Relaxed crystal structures

Li6Pd5As (P2/m), relaxed in r2SCAN:
{"group": "P2/m", "cell": {"a": 4.661, "b": 5.365, "c": 6.59, "beta": 89.75}, "sites": [["Li", "2i", 0, 0.2527, 0], ["Li", "4o", 0.3246, 0.2519, 0.6635], ["Pd", "1d", 0.5, 0, 0], ["Pd", "2m", 0.1679, 0, 0.3337], ["Pd", "2n", 0.1798, 0.5, 0.3291], ["As", "1e", 0.5, 0.5, 0]]}

Li5Pd2As (P4/mmm), relaxed in r2SCAN:
{"group": "P4/mmm", "cell": {"a": 4.262, "c": 6.042}, "sites": [["Pd", "1a", 0, 0, 0], ["Pd", "1c", 0.5, 0.5, 0], ["Li", "4i", 0, 0.5, 0.2403], ["As", "1b", 0, 0, 0.5], ["Li", "1d", 0.5, 0.5, 0.5]]}

Li6Pd5As (P-62m), relaxed in r2SCAN:
{"group": "P-62m", "cell": {"a": 4.812, "c": 8.334}, "sites": [["Pd", "1a", 0, 0, 0], ["Pd", "2c", "1/3", "2/3", 0], ["Li", "6i", 0.3251, 0, 0.2468], ["As", "1b", 0, 0, 0.5], ["Pd", "2d", "1/3", "2/3", 0.5]]}

Li4Pd3As (I4/mmm), relaxed in r2SCAN:
{"group": "I4/mmm", "cell": {"a": 5.333, "c": 7.78}, "sites": [["As", "2a", 0, 0, 0], ["Pd", "2b", 0, 0, 0.5], ["Pd", "4c", 0, 0.5, 0], ["Li", "8f", 0.25, 0.25, 0.25]]}

Li5Pd4As (P4/m), relaxed in r2SCAN:
{"group": "P4/m", "cell": {"a": 5.959, "c": 3.875}, "sites": [["As", "1a", 0, 0, 0], ["Pd", "4j", 0.3798, 0.2005, 0], ["Li", "1d", 0.5, 0.5, 0.5], ["Li", "4k", 0.0965, 0.302, 0.5]]}

Pd5GaAs (P4/mmm), relaxed in r2SCAN:
{"group": "P4/mmm", "cell": {"a": 3.96, "c": 6.879}, "sites": [["Ga", "1c", 0.5, 0.5, 0], ["Pd", "1a", 0, 0, 0], ["Pd", "4i", 0, 0.5, 0.2788], ["As", "1b", 0, 0, 0.5]]}

ScPd5As (P4/mmm), relaxed in r2SCAN:
{"group": "P4/mmm", "cell": {"a": 4.007, "c": 6.982}, "sites": [["Sc", "1c", 0.5, 0.5, 0], ["Pd", "1a", 0, 0, 0], ["Pd", "4i", 0, 0.5, 0.2841], ["As", "1b", 0, 0, 0.5]]}

Pd5CdAs (P4/mmm), relaxed in r2SCAN:
{"group": "P4/mmm", "cell": {"a": 4.013, "c": 7.02}, "sites": [["Cd", "1c", 0.5, 0.5, 0], ["Pd", "1a", 0, 0, 0], ["Pd", "4i", 0, 0.5, 0.29], ["As", "1b", 0, 0, 0.5]]}

Li6Pd5As (C2/m), relaxed in r2SCAN:
{"group": "C2/m", "cell": {"a": 16.139, "b": 5.348, "c": 4.673, "beta": 125.25}, "sites": [["As", "2a", 0, 0, 0], ["Pd", "2b", 0, 0.5, 0], ["Pd", "4i", 0.1602, 0, 0.013], ["Pd", "4i", 0.3284, 0, 0.0002], ["Li", "4h", 0, 0.2504, 0.5], ["Li", "8j", 0.1684, 0.2504, 0.5131]]}
